Relaxed structures: amorphous SiO2/HfO2 with an oxide layer of 75% Sr and 25% Na

Each slab has the added oxide between SiO2 below and HfO2 above. Learned potentials melted, quenched and relaxed it. DFT then relaxed only its middle, for up to 12 steps.

A slab (Hf24Na2O103Si24Sr6), relaxed in r2SCAN:
159
Lattice="10.5 0 0 0 10.5 0 0 0 29" pbc="T T F"
O 3.106 8.949 5.113
O 0.48 10.253 5.142
O 5.95 8.423 5.264
O 4.925 0.256 5.593
O 8.492 9.428 5.7
O 8.967 1.576 5.842
Si 4.584 9.181 5.79
Si 1.683 9.349 5.836
O 7.892 6.78 5.939
Si 9.61 0.079 6.02
Si 7.364 8.308 6.108
O 0.907 7.991 6.229
O 6.48 2.259 6.356
O 8.209 4.13 6.532
O 10.202 5.732 6.651
Si 5.309 1.259 6.797
Si 8.014 2.541 6.764
Si 8.597 5.654 6.883
O 2.145 10.183 7.148
O 3.987 2.076 7.166
Si 0.682 6.831 7.307
O 4.511 8.769 7.385
O 10.131 0.107 7.577
O 2.105 6.207 7.679
O 7.072 8.589 7.691
Si 1.116 0.447 8.141
O 5.833 0.377 8.06
O 1.533 2.036 8.126
O 8.243 2.182 8.336
Si 5.747 9.278 8.33
Si 3.064 2.583 8.364
O 3.358 4.165 8.431
O 8.265 6.064 8.432
O 0.012 7.313 8.712
Si 2.675 5.5 8.999
Si 9.149 6.942 9.498
O 3.482 1.627 9.644
O 1.169 10.22 9.559
Si 8.051 2.228 9.934
O 5.699 8.82 9.854
O 3.537 6.54 9.971
O 8.651 8.403 10.025
O 1.487 5.443 10.146
O 8.51 0.715 10.345
O 6.542 2.609 10.423
O 9.152 3.275 10.567
O 9.401 5.997 10.783
Si 8.713 9.732 10.95
Si 2.283 6.621 11.056
Si 1.251 9.713 11.073
Si 3.691 1.095 11.166
O 1.751 8.167 11.178
Si 5.758 9.171 11.437
O 4.944 0.105 11.484
Si 9.441 4.562 11.529
O 5.343 4.792 11.649
O 2.316 0.314 11.729
Si 5.588 3.261 11.651
O 10.21 9.797 11.679
O 4.158 2.44 11.912
O 7.359 9.582 11.885
O 0.336 4.319 12.361
O 5.238 8.182 12.518
O 2.376 6.018 12.563
O 8.311 4.62 12.652
O 6.436 2.76 12.979
Na 0.279 2.177 13.455
Si 1.368 5.015 13.459
Sr 5.044 6.099 13.619
Si 7.586 3.661 13.761
Sr 6.689 0.562 13.894
O 2.182 3.841 14.233
O 8.577 2.485 14.286
O 6.882 4.727 14.713
O 0.69 5.788 14.698
O 3.625 6.152 15.812
O 5.247 1.382 15.856
O 7.078 10.048 16.047
O 0.435 10.498 16.031
Sr 8.896 5.574 16.06
Hf 2.086 4.833 16.185
O 4.288 9.57 16.249
Sr 2.663 1.044 16.331
Na 5.569 3.617 16.252
Si 5.597 0.011 16.599
Sr 9.188 1.672 16.583
O 0.337 3.859 16.809
O 6.124 7.572 16.81
O 3.334 3.427 16.917
O 9.191 7.963 16.854
Hf 4.051 7.694 17.02
O 7.653 3.453 17.062
O 2.02 8.046 17.349
Hf 0.357 9.174 17.501
Hf 7.552 8.656 17.66
O 5.857 10.315 18.214
O 2.065 5.238 18.279
O 8.999 10.29 18.311
O 1.727 0.084 18.382
O 9.066 5.29 18.543
O 5.589 4.639 18.669
Hf 7.553 3.791 18.915
Hf 3.598 3.874 18.922
Hf 0.335 4.135 18.857
O 4.367 7.376 18.974
O 9.457 2.626 19.147
O 4.144 1.999 19.381
O 7.302 7.497 19.402
O 10.33 7.962 19.411
O 1.795 2.906 19.558
O 7.052 2.077 19.804
Sr 2.093 7.208 19.937
Hf 5.572 0.692 20.047
Hf 8.93 0.837 20.03
Hf 2.17 0.963 20.043
Hf 5.619 6.225 20.012
Hf 9.094 6.637 20.093
O 3.88 5.146 20.547
O 0.204 5.293 20.541
O 0.294 0.219 20.604
O 7.36 5.165 20.585
O 7.312 10.21 20.619
O 3.775 10.268 20.596
O 2.046 1.122 22.214
O 5.547 1.122 22.218
O 9.047 1.123 22.217
O 2.048 6.374 22.223
O 5.547 6.37 22.22
O 9.051 6.374 22.22
O 2.051 3.847 22.412
O 5.55 3.843 22.414
O 9.05 3.847 22.417
O 2.05 9.095 22.415
O 5.551 9.093 22.412
O 9.049 9.095 22.414
Hf 0.3 4.962 22.705
Hf 3.801 4.96 22.703
Hf 7.3 4.959 22.702
Hf 0.299 10.21 22.698
Hf 3.801 10.208 22.697
Hf 7.301 10.21 22.701
Hf 2.05 2.372 23.8
Hf 5.549 2.371 23.803
Hf 9.05 2.372 23.803
Hf 2.049 7.624 23.808
Hf 5.549 7.622 23.804
Hf 9.049 7.623 23.805
O 0.299 1.077 24.17
O 3.799 1.076 24.168
O 7.3 1.076 24.175
O 0.302 3.517 24.227
O 3.799 3.518 24.228
O 7.298 3.517 24.229
O 0.299 6.328 24.179
O 3.801 6.327 24.176
O 7.3 6.327 24.173
O 0.299 8.77 24.227
O 3.801 8.769 24.228
O 7.298 8.768 24.228

A slab (Hf24Na2O103Si24Sr6), relaxed in r2SCAN:
159
Lattice="10.5 0 0 0 10.5 0 0 0 29" pbc="T T F"
O 5.563 3.87 5.39
O 8.309 4.967 5.404
O 2.836 3.386 5.624
O 0.028 6.51 5.664
O 0.514 9.245 5.78
O 0.252 3.848 5.888
O 1.137 1.319 6.082
Si 7.028 4.199 6.092
Si 9.777 5.136 6.126
O 6.629 0.207 6.285
O 9.182 0.542 6.303
O 7.637 2.713 6.3
Si 4.324 3.213 6.266
O 4.456 1.588 6.395
Si 1.472 2.885 6.361
O 4.326 9.26 6.444
Si 0.607 7.782 6.494
Si 0.201 0.11 6.615
Si 5.103 0.162 6.836
Si 7.81 1.194 6.8
O 2.194 7.564 6.812
O 6.644 5.121 7.387
Si 3.623 8.075 7.383
O 4.559 6.758 7.596
O 4.365 4.037 7.689
O 9.522 5.233 7.713
O 10.154 7.907 7.817
O 1.792 2.909 7.952
Si 5.218 5.362 8.155
O 0.399 10.289 8.236
O 5.194 0.178 8.444
O 7.838 1.337 8.402
O 3.38 8.829 8.808
O 1.55 5.522 8.982
Si 10.381 8.952 9.049
Si 1.464 3.911 9.168
Si 9.207 4.669 9.178
O 10.385 3.546 9.433
O 7.862 3.877 9.397
Si 4.432 9.826 9.62
Si 7.27 2.314 9.654
O 5.304 5.442 9.722
O 5.77 2.287 9.958
O 0.919 7.976 9.991
O 9.652 5.93 10.132
Si 0.735 6.38 10.143
O 9.495 9.552 10.196
Sr 0.025 1.28 10.305
O 5.434 8.891 10.501
O 2.126 3.525 10.588
O 3.566 0.168 10.675
O 8.295 1.885 10.936
Si 5.295 5.327 11.314
O 1.339 5.881 11.565
O 3.755 5.261 11.839
O 6.052 4.062 11.919
Si 2.308 4.534 11.883
O 5.992 6.664 11.852
Si 5.626 8.232 11.974
O 1.504 0.771 12.06
Si 3.101 0.89 12.07
O 3.867 2.333 12.112
Sr 0.168 9.086 12.449
Si 7.999 1.72 12.543
Si 5.343 2.774 12.643
O 6.391 1.531 12.693
O 6.879 8.892 12.705
O 4.25 8.285 12.852
O 8.698 0.262 12.98
O 1.899 4.076 13.339
O 3.683 0.206 13.466
O 8.656 2.801 13.495
Na 2.735 6.659 13.523
Si 7.876 9.529 13.805
O 1.907 8.714 14.016
Si 3.438 9.182 13.995
O 5.157 3.255 14.158
O 9.073 8.548 14.272
Sr 8.808 4.862 14.85
O 7.114 10.2 15.025
Na 5.256 1.036 15.313
O 3.61 5.568 15.251
O 0.605 5.954 15.252
Hf 1.886 4.504 15.355
O 4.092 8.904 15.439
O 6.677 5.868 15.527
Sr 8.928 1.328 15.602
Hf 5.266 4.544 15.653
O 0.266 3.217 15.942
O 7.06 3.008 16.153
O 3.482 3.167 16.33
Sr 0.39 8.227 16.33
Sr 6.905 8.265 16.636
O 8.939 9.825 17.347
Hf 3.675 8.824 17.409
O 2.082 10.115 17.392
O 5.312 10.07 17.462
O 1.786 4.773 17.646
O 8.9 4.73 17.66
O 5.406 4.343 17.848
Hf 0.098 3.499 17.881
O 2.28 7.447 17.875
Hf 7.349 3.327 18.025
O 4.877 7.303 18.024
O 9.189 2.083 18.103
Hf 3.378 3.405 18.228
O 1.561 2.341 18.634
O 7.29 6.99 18.823
O 10.416 7.123 18.843
O 6.928 1.649 18.948
Hf 8.787 0.244 19.019
O 3.944 1.723 19.093
Hf 5.454 0.351 19.232
Hf 2.003 0.461 19.154
Hf 5.564 5.94 19.19
Hf 1.669 6.147 19.16
Hf 8.889 6.001 19.286
O 3.586 4.979 19.648
O 3.629 9.69 19.638
O 0.135 4.648 19.717
O 7.192 4.582 19.747
O 7.154 9.742 19.748
O 0.169 10.2 19.674
O 1.895 0.605 21.348
O 5.4 0.602 21.347
O 8.898 0.606 21.348
O 1.904 5.855 21.361
O 5.403 5.854 21.361
O 8.906 5.859 21.367
O 5.402 3.327 21.55
O 1.904 8.575 21.545
O 5.402 8.573 21.546
O 1.899 3.328 21.552
O 8.901 3.332 21.556
O 8.903 8.578 21.553
Hf 0.152 4.446 21.849
Hf 3.651 4.443 21.841
Hf 7.151 4.446 21.846
Hf 0.153 9.693 21.829
Hf 3.653 9.691 21.827
Hf 7.151 9.691 21.831
Hf 1.898 1.853 22.936
Hf 5.4 1.853 22.934
Hf 8.899 1.853 22.937
Hf 1.905 7.109 22.943
Hf 5.402 7.107 22.944
Hf 8.905 7.11 22.95
O 0.147 0.558 23.305
O 3.65 0.56 23.299
O 7.148 0.559 23.304
O 0.16 5.812 23.324
O 3.655 5.812 23.316
O 7.153 5.812 23.321
O 0.149 3 23.37
O 3.65 3.001 23.365
O 7.148 3 23.369
O 0.157 8.256 23.363
O 3.653 8.257 23.364
O 7.151 8.255 23.365

A slab (Hf24Na2O103Si24Sr6), relaxed in r2SCAN:
159
Lattice="10.5 0 0 0 10.5 0 0 0 29" pbc="T T F"
O 8.124 0.929 5.495
O 7.974 6.078 5.639
O 9.106 3.44 5.696
O 7.489 8.835 5.713
O 5.513 0.102 5.809
O 0.269 1.223 5.767
Si 9.298 1.867 6.133
Si 7.098 10.354 6.157
O 2.879 0.58 6.308
O 4.642 2.486 6.4
Si 8.251 4.642 6.418
O 5.643 7.14 6.433
Si 7.268 7.373 6.393
O 6.774 4.021 6.618
O 1.047 9.253 6.572
Si 1.318 0.357 6.688
Si 4.408 0.924 6.692
O 4.247 4.987 6.655
O 2.831 7.26 6.752
Si 5.257 3.793 7.087
Si 4.265 6.544 7.075
Si 1.547 7.996 7.478
O 7.22 0.104 7.769
O 9.171 1.807 7.754
O 9.016 5.047 7.807
O 0.276 7.023 7.761
O 8.074 7.434 7.826
O 1.049 0.831 8.225
O 4.71 0.629 8.282
Si 9.333 6.546 8.381
O 5.75 8.758 8.585
O 5.366 3.629 8.699
O 4.401 6.579 8.697
Si 6.03 10.327 8.823
Si 10.263 1.562 8.906
O 2.059 8.61 8.886
O 0.224 3.093 9.26
O 2.837 3.448 9.259
Si 4.991 7.763 9.621
O 9.47 6.72 9.927
Si 4.367 3.555 9.969
Si 1.473 3.518 10.158
O 9.724 0.847 10.256
Si 2.345 8.69 10.434
O 6.548 10.306 10.41
O 3.931 8.586 10.501
O 5.905 7.171 10.789
O 4.883 4.822 10.875
O 1.227 4.921 10.933
O 4.455 2.321 11.009
O 1.976 10.137 11.01
O 1.469 7.583 11.221
O 1.581 2.343 11.277
O 7.613 5.5 11.327
Si 8.674 6.744 11.31
Si 5.978 5.771 11.609
O 8.133 8.253 11.557
Si 7.206 9.603 11.771
Si 9.504 1.17 11.861
Si 0.982 6.196 11.947
Si 1.819 0.904 11.961
O 9.35 2.678 12.284
O 9.871 6.355 12.332
O 8.272 0.21 12.374
O 0.366 0.609 12.703
Si 4.266 2.339 12.682
O 3.075 1.125 12.927
O 6.201 9.248 12.992
O 3.522 3.636 13.214
O 5.978 5.647 13.197
O 3.827 7.827 13.229
O 5.702 2.042 13.317
Na 1.783 8.54 13.317
Sr 7.498 3.582 13.402
O 1.651 6.019 13.355
Sr 1.155 3.571 13.739
Si 4.877 8.738 13.95
Sr 3.829 5.671 14.526
O 4.371 10.157 14.535
Na 7.354 7.051 14.645
Sr 6.445 0.671 15.211
O 1.633 9.57 15.196
O 5.463 7.97 15.269
Sr 10.083 0.194 15.359
O 8.419 2.408 15.39
O 1.507 1.897 15.516
O 8.956 8.238 15.594
Hf 2.961 0.406 15.766
O 1.79 4.63 15.776
O 4.555 1.748 16.267
Sr 1.34 7.441 16.392
O 3.618 6.642 16.992
Hf 1.57 3.236 17.084
O 6.779 4.188 17.249
O 3.698 9.531 17.174
Hf 8.572 2.993 17.269
O 10.201 4.256 17.255
O 6.884 6.894 17.278
O 6.798 9.516 17.265
Hf 5.106 7.936 17.375
Hf 8.459 8.271 17.447
O 10.353 9.225 17.469
O 3.484 3.874 17.612
O 9.936 1.58 17.762
O 7.096 1.683 17.831
Hf 5.243 2.834 17.793
O 2.085 1.117 17.934
O 1.501 6.47 18.634
O 8.892 6.675 18.717
Hf 3.333 5.524 18.781
Hf 6.888 5.512 18.84
Hf 0.055 0.031 18.856
Hf 3.373 10.477 18.93
Hf 6.675 0.106 18.961
Hf 10.396 5.325 18.98
O 5.095 6.609 19.029
O 4.931 1.315 19.097
O 1.532 3.99 19.323
O 8.547 4.095 19.343
O 5.142 9.246 19.333
O 8.582 9.689 19.294
O 5.267 4.135 19.419
O 1.689 9.457 19.461
O 3.373 0.037 21.028
O 6.873 0.037 21.03
O 10.373 0.03 21.032
O 3.373 5.289 21.033
O 6.872 5.29 21.036
O 10.377 5.28 21.035
O 3.374 2.763 21.229
O 6.877 2.764 21.224
O 10.375 2.754 21.226
O 3.374 8.011 21.23
O 6.873 8.011 21.229
O 10.373 8.004 21.217
Hf 1.624 3.876 21.518
Hf 5.125 3.88 21.514
Hf 8.627 3.878 21.517
Hf 1.622 9.124 21.51
Hf 5.123 9.128 21.516
Hf 8.624 9.127 21.511
Hf 3.373 1.29 22.614
Hf 6.874 1.294 22.613
Hf 10.373 1.287 22.617
Hf 3.373 6.54 22.619
Hf 6.873 6.543 22.62
Hf 10.374 6.542 22.615
O 5.121 -0.001 22.985
O 1.621 2.436 23.046
O 5.126 2.44 23.038
O 8.624 2.439 23.043
O 1.626 5.247 22.989
O 5.122 5.249 22.988
O 8.624 5.249 22.988
O 1.618 7.689 23.041
O 5.124 7.691 23.047
O 8.627 7.691 23.04
O 1.622 10.495 22.982
O 8.622 10.497 22.984

A slab (Hf24Na2O103Si24Sr6), relaxed in r2SCAN:
159
Lattice="10.5 0 0 0 10.5 0 0 0 29" pbc="T T F"
O 7.371 4.934 5.313
O 4.651 5.591 5.285
O 2.756 3.813 5.521
O 6.246 7.569 5.499
O 1.428 1.684 5.56
O 9.384 2.866 5.554
O 9.777 0.232 5.824
Si 6.162 5.963 5.802
O 4.251 1.66 5.987
Si 10.389 1.69 6.128
Si 8.045 3.649 6.141
Si 3.29 5.213 6.103
O 2.093 6.323 6.115
O 6.211 10.37 6.125
Si 2.782 2.344 6.209
O 6.855 2.518 6.164
O 8.3 8.687 6.273
Si 6.706 8.83 6.445
O 0.492 8.458 6.463
Si 5.757 1.38 6.6
Si 9.676 9.382 6.708
Si 1.117 7.121 7.154
O 6.214 5.723 7.407
O 8.59 4.231 7.581
O 3.717 4.89 7.633
O 10.267 6.33 7.64
O 10.495 1.789 7.76
O 2.528 2.356 7.827
O 6.161 8.542 7.942
O 5.701 1.542 8.212
O 9.468 9.701 8.278
O 0.676 4.146 8.445
Si 9.78 4.975 8.406
Si 5.046 5.304 8.439
O 2.06 7.514 8.425
Si 1.121 2.605 8.601
O 4.705 6.667 9.297
Si 5.951 7.751 9.318
O 5.449 4.06 9.369
Si 5.867 2.474 9.501
O 7.064 6.691 9.798
Si 9.829 9.319 9.83
O 7.423 2.412 9.919
O 9.225 5.216 9.891
Si 2.052 7.867 10.023
O 9.271 7.819 10.084
O 1.14 2.292 10.175
O 0.922 9.051 10.152
O 5.784 8.913 10.427
Si 8.503 6.51 10.502
O 4.927 1.929 10.686
O 1.947 6.439 10.765
O 3.249 8.716 10.765
O 9.286 10.229 10.997
Si 7.877 2.571 11.472
O 9.44 2.519 11.628
Si 4.612 8.901 11.62
Si 0.564 2.774 11.672
O 7.261 4.016 11.944
O 0.806 4.385 11.89
O 8.276 6.42 12.088
Si 5.261 1.467 12.22
Sr 4.9 5.317 12.151
O 6.962 1.424 12.282
Si 1.546 5.839 12.294
O 4.81 10.381 12.316
Sr 7.522 9.383 12.386
O 5.036 7.783 12.65
O 1.205 1.812 12.77
Sr 0.662 9.763 12.772
Si 7.867 5.124 13.045
O 0.92 7.101 13.048
O 2.823 5.32 13.155
O 4.683 2.461 13.286
O 9.084 4.46 13.787
O 6.6 5.527 13.923
O 9.183 9.051 13.875
Sr 2.51 3.199 14.432
Na 6.077 3.297 14.979
Si 9.36 8.399 15.334
O 9.584 6.788 15.391
Sr 1.883 6.811 15.555
Hf 9.452 4.832 15.731
Sr 5.793 7.095 15.661
O 0.784 4.343 15.789
O 4.207 4.255 15.811
O 0.302 9.008 15.895
O 3.802 8.386 16.206
O 7.986 8.679 16.18
O 7.91 3.599 16.298
O 2.357 0.178 17.739
Hf 4.138 4.319 17.723
O 2.642 5.693 17.702
O 5.907 0.05 17.845
O 9.293 0.182 17.813
O 9.174 5.253 17.834
O 5.947 5.516 17.756
O 5.921 8.114 17.842
Hf 0.582 9.54 17.842
Hf 4.054 9.226 17.919
Hf 7.4 4.074 18.14
Na 0.947 4.18 18.077
Hf 7.662 9.217 18.153
O 5.631 2.957 18.302
O 1.975 8.201 18.321
O 2.939 2.902 18.4
O 9.692 8.152 18.389
O 0.478 2.448 19.262
O 7.854 2.512 19.311
Hf 5.976 1.3 19.362
Hf 2.254 1.389 19.364
Hf 9.276 6.511 19.416
Hf 2.507 6.636 19.429
Hf 5.846 6.771 19.415
Hf 9.432 1.312 19.462
O 7.603 7.801 19.635
O 4.147 7.946 19.557
O 4.127 0.407 19.832
O 7.605 0.024 19.889
O 7.562 5.296 19.897
O 4.183 5.361 19.857
O 0.648 5.745 19.866
O 0.614 10.439 19.854
O 5.871 1.282 21.546
O 9.38 1.286 21.544
O 2.377 6.532 21.548
O 5.875 6.533 21.548
O 9.378 6.536 21.546
O 2.377 1.284 21.552
O 2.375 4.011 21.742
O 5.872 4.012 21.737
O 9.374 4.014 21.739
O 2.378 9.259 21.74
O 5.873 9.261 21.744
O 9.377 9.265 21.74
Hf 0.624 5.13 22.032
Hf 4.124 5.131 22.033
Hf 7.624 5.131 22.031
Hf 0.628 10.382 22.033
Hf 4.125 10.38 22.037
Hf 7.625 10.379 22.031
Hf 2.375 2.546 23.134
Hf 5.873 2.545 23.127
Hf 9.375 2.544 23.126
Hf 2.375 7.795 23.131
Hf 5.875 7.794 23.132
Hf 9.376 7.797 23.128
O 0.625 1.256 23.503
O 4.126 1.257 23.506
O 7.626 1.255 23.497
O 0.626 6.507 23.5
O 4.125 6.506 23.503
O 7.626 6.506 23.5
O 0.623 3.697 23.557
O 4.125 3.698 23.559
O 7.622 3.695 23.553
O 0.626 8.949 23.558
O 4.124 8.947 23.564
O 7.625 8.947 23.557

A slab (Hf24Na2O103Si24Sr6), relaxed in r2SCAN:
159
Lattice="10.5 0 0 0 10.5 0 0 0 29" pbc="T T F"
O 0.847 8.879 5.171
O 0.932 1.259 5.387
O 0.265 6.257 5.498
O 2.784 7.264 5.513
Si 1.23 7.497 5.941
Si 0.783 10.255 6.022
O 1.045 3.868 6.092
O 5.348 8.243 6.123
O 8.918 4.305 6.16
O 4.71 5.647 6.251
Si 10.377 4.962 6.405
Si 4.135 7.156 6.37
Si 1.398 2.364 6.516
O 9.794 10.191 6.618
O 8.168 1.87 6.742
O 2.973 2.084 6.817
O 4.761 0.127 6.907
O 6.418 3.913 6.938
O 2.071 10.156 7.04
Si 7.937 3.423 7.115
O 7.31 9.97 7.123
Si 5.804 9.42 7.191
Si 8.584 0.428 7.365
Si 3.33 0.616 7.447
Si 5.347 4.935 7.567
O 1.03 7.616 7.571
O 0.608 2.029 7.897
O 3.703 7.353 7.929
O 10.328 5.417 7.967
O 4.253 4.157 8.476
O 5.888 6.121 8.589
O 8.192 3.64 8.688
Si 0.256 6.779 8.736
O 5.713 8.797 8.695
O 9.165 0.664 8.887
Si 4.938 7.411 8.986
O 3.46 0.611 9.054
Si 0.02 1.511 9.279
O 9.651 7.772 9.527
O 5.937 2.859 10.017
O 10.335 2.917 10.035
Si 4.394 3.502 9.988
O 1.157 6.215 10
O 1.137 0.727 10.139
Si 7.335 3.733 10.085
Si 2.746 0.935 10.425
O 3.199 2.55 10.523
O 6.926 5.219 10.577
O 4.803 7.172 10.579
O 4.455 4.655 11.133
Si 9.345 8.204 11.127
Si 5.551 5.835 11.226
O 8.207 3.227 11.382
Si 9.859 3.228 11.522
Si 0.916 6.087 11.64
O 7.867 7.727 11.632
O 9.473 9.794 11.555
O 3.167 0.114 11.692
O 0.003 4.647 11.982
O 10.39 7.323 11.985
O 10.219 1.921 12.42
Na 3.446 8.279 12.514
O 2.114 6.214 12.636
O 5.963 6.219 12.719
Si 9.502 0.356 12.842
Si 7.207 7.289 13.067
Sr 2.022 1.334 13.378
O 8.118 0.838 13.46
Sr 6.681 2.729 13.586
O 6.393 8.546 13.659
O 0.066 10.424 13.972
O 8.177 6.531 14.094
O 2.265 3.611 14.365
Sr 0.23 4.986 14.733
O 3.886 8.461 14.848
O 8.452 3.775 15.042
Si 5.511 8.558 15.055
O 5.764 4.308 15.191
Na 1.147 8.608 15.336
O 3.128 1.394 15.457
Hf 7.3 5.36 15.614
Sr 3.621 5.83 15.633
Sr 9.304 1.456 15.674
O 5.704 10.032 15.693
Si 2.436 2.861 15.805
O 5.969 7.174 15.867
O 0.813 2.785 16.273
O 1.193 6.522 16.343
Hf 3.904 10.297 16.641
O 3.233 3.694 16.873
O 1.913 9.964 16.947
O 7.214 5.399 17.6
Sr 5.53 3.372 17.689
O 7.575 8.367 17.834
O 4.424 1.171 17.922
O 9.785 5.016 17.931
O 4.526 8.664 17.898
O 9.709 1.459 18.041
O 4.565 5.639 17.965
Hf 6.087 7.134 18.203
O 10.313 8.604 18.236
Hf 0.487 3.325 18.335
Hf 0.647 6.653 18.277
Hf 0.742 10.451 18.516
O 1.73 1.87 18.873
O 1.671 4.805 18.935
O 7.448 3.238 19.345
O 2.312 7.169 19.273
Hf 8.447 5.076 19.535
Hf 8.59 8.614 19.512
Hf 3.483 5.327 19.578
O 7.513 10.371 19.598
Hf 3.519 1.434 19.691
Hf 8.476 1.518 19.733
Hf 3.621 8.671 19.705
O 7.358 6.797 19.803
O 2.244 10.132 19.751
O 4.285 3.382 19.942
O 9.902 6.708 20.023
O 9.937 3.35 20.087
O 4.766 6.957 20.13
O 4.71 10.361 20.226
O 9.984 10.385 20.162
O 3.51 1.61 21.776
O 8.757 1.608 21.772
O 3.505 5.102 21.778
O 8.754 5.102 21.779
O 3.508 8.601 21.779
O 8.756 8.599 21.777
O 0.782 1.605 21.972
O 6.034 1.603 21.968
O 0.78 5.104 21.981
O 6.031 5.102 21.975
O 0.782 8.601 21.975
O 6.032 8.602 21.972
Hf 4.917 3.353 22.26
Hf 10.167 3.353 22.265
Hf 4.917 6.851 22.262
Hf 10.167 6.853 22.268
Hf 4.92 10.354 22.261
Hf 10.17 10.353 22.259
Hf 2.255 1.604 23.36
Hf 7.504 1.604 23.356
Hf 2.253 5.102 23.364
Hf 7.502 5.102 23.363
Hf 2.253 8.601 23.363
Hf 7.502 8.601 23.36
O 3.545 3.353 23.734
O 8.796 3.352 23.736
O 3.545 6.852 23.733
O 8.794 6.853 23.738
O 3.548 10.355 23.731
O 8.796 10.356 23.726
O 1.105 3.351 23.791
O 6.355 3.352 23.785
O 1.104 6.855 23.795
O 6.354 6.853 23.788
O 1.107 10.354 23.786
O 6.357 10.355 23.785
